Relaxed point defects in MgZn2Se3 (Cc)

Each is one defect in a periodic cell, named by the atoms that it adds and removes. Nearby atoms may have rearranged, and its site needn't be the most stable one. Unless it was free, the lattice is the bulk crystal's, which may come from another functional.

Tl in place of one Zn atom (Mg8Se24TlZn15, charge +1), relaxed in HSE06:
48
Lattice="-5.8589 6.1195 6.6437 -5.8589 -6.1195 6.6437 8.2437 6.1195 6.6473" pbc="T T T"
Mg -1.124 -1.103 3.292
Se -2.441 0.927 4.16
Se 1.293 3.004 4.247
Zn -5.835 -0.945 6.619
Zn 4.723 5.113 6.646
Mg -2.342 1.036 6.722
Zn 1.201 3.044 6.746
Zn -2.34 5.129 6.736
Se -3.542 -1.085 7.443
Se 7.052 5.049 7.416
Se -0.001 5.062 7.423
Se 0.074 1.014 7.507
Se -3.549 3.139 7.491
Se 3.53 3.144 7.51
Zn -6.988 1.107 9.944
Zn 3.471 7.135 9.94
Tl -7.053 -3.017 9.99
Mg -3.461 -0.98 9.971
Zn 0.021 1.029 9.974
Zn -3.507 3.105 9.962
Zn 3.553 3.108 9.969
Mg 0.011 5.089 9.964
Zn -3.449 7.098 9.97
Se 2.348 1.114 10.732
Se -1.075 -0.997 10.831
Se -4.69 1.102 10.751
Se -8.247 3.009 10.842
Se -1.193 3.002 10.795
Se -4.611 5.122 10.83
Se 2.413 5.11 10.816
Se -1.143 7.216 10.75
Se 2.347 9.124 10.815
Se -8.233 -0.838 10.88
Zn -1.224 3.037 13.245
Mg 2.407 1.006 13.254
Mg -4.675 1.066 13.291
Zn -8.18 3.05 13.311
Zn -4.665 5.112 13.296
Mg -1.146 7.179 13.284
Zn 2.381 9.167 13.28
Se 1.165 3.139 13.99
Se -2.264 1.013 14.138
Se -5.87 3.147 14.146
Se -2.332 5.058 14.054
Se 1.261 7.153 14.143
Se -9.319 1.042 14.162
Zn -5.834 3.106 16.61
Mg -2.387 5.106 16.578

Tl in place of one Zn atom (Mg8Se24TlZn15, atomic moments summing to 0.7 μB), relaxed in HSE06:
48
Lattice="-5.8589 6.1195 6.6437 -5.8589 -6.1195 6.6437 8.2437 6.1195 6.6473" pbc="T T T"
Mg -1.156 -1.044 3.31
Se -2.475 0.921 4.178
Se 1.491 2.999 4.349
Zn -2.346 -3.062 6.691
Mg -2.37 1.016 6.694
Zn 4.728 5.119 6.655
Zn -2.377 5.154 6.733
Zn 1.243 3.038 6.771
Se -0.022 5.043 7.421
Se 7.058 5.06 7.421
Se -3.579 -1.086 7.477
Se 0.056 1.02 7.499
Se -3.564 3.132 7.477
Se 3.574 3.141 7.556
Tl -6.944 -2.954 9.939
Zn -3.569 3.093 9.935
Zn 3.507 7.133 9.929
Mg -3.44 -0.989 10.006
Zn 0.02 1.038 9.961
Zn -7.039 1.075 9.985
Zn 3.595 3.116 10.01
Mg 0.025 5.042 9.954
Zn -3.402 7.103 10.032
Se 2.349 1.116 10.688
Se -1.252 2.988 10.733
Se -1.043 -0.99 10.837
Se -4.714 1.086 10.757
Se -4.623 5.122 10.832
Se 2.417 5.12 10.786
Se -1.077 7.173 10.763
Se 2.349 9.115 10.81
Se -8.333 -0.766 10.938
Se -8.213 3.036 10.868
Mg 2.414 1.013 13.214
Zn -1.224 3.04 13.183
Zn 2.375 5.155 13.236
Mg -4.692 1.046 13.296
Zn -4.685 5.112 13.296
Mg -1.138 7.17 13.297
Zn 2.365 9.162 13.278
Se 1.138 3.123 13.8
Se -2.35 5.046 14.037
Se -2.273 1.027 14.114
Se -9.337 1.061 14.219
Se -5.879 3.136 14.154
Se 1.263 7.148 14.163
Zn -5.827 3.095 16.621
Mg -2.392 5.102 16.569

Tl in place of one Zn atom (Mg8Se24TlZn15, charge -1), relaxed in HSE06:
48
Lattice="-5.8589 6.1195 6.6437 -5.8589 -6.1195 6.6437 8.2437 6.1195 6.6473" pbc="T T T"
Mg -1.211 -0.855 3.336
Se -2.264 1.319 4.033
Se 1.633 2.884 4.473
Mg -2.373 1.041 6.534
Zn -2.378 -3.054 6.725
Zn 4.725 5.104 6.657
Zn 1.265 2.977 6.826
Zn -2.429 5.143 6.806
Se -0.044 4.985 7.442
Se 7.054 5.047 7.435
Se -3.59 -1.042 7.464
Se 0.015 0.971 7.494
Se -3.605 3.087 7.484
Se 3.606 3.122 7.607
Tl -6.592 -2.271 9.676
Zn -3.648 3.021 9.93
Zn 3.691 7.195 9.946
Mg -3.47 -1.09 10.024
Zn -0.022 1.019 9.952
Mg 0.103 4.969 9.974
Zn 0.02 9.159 10.003
Zn -7.132 1.083 10.069
Zn 3.628 3.12 10.052
Zn -3.369 7.025 10.106
Se 2.319 1.115 10.619
Se -1.318 2.965 10.675
Se -1.054 -1.02 10.838
Se -4.76 1.007 10.777
Se -4.663 5.066 10.837
Se 2.509 5.187 10.755
Se -1.018 7.081 10.783
Se 2.332 9.072 10.83
Se -8.18 3.14 10.898
Se -8.536 -0.633 11.078
Zn -1.254 2.994 13.123
Mg 2.442 0.959 13.152
Zn 2.339 5.091 13.199
Mg -4.718 0.991 13.317
Zn -4.709 5.074 13.3
Mg -1.152 7.138 13.316
Zn 2.319 9.119 13.308
Se 1.099 3.029 13.582
Se -2.367 5 14.032
Se -2.293 1.006 14.11
Se -5.896 3.092 14.175
Se 1.241 7.094 14.211
Se -9.358 1.076 14.297
Mg -2.448 5.067 16.566
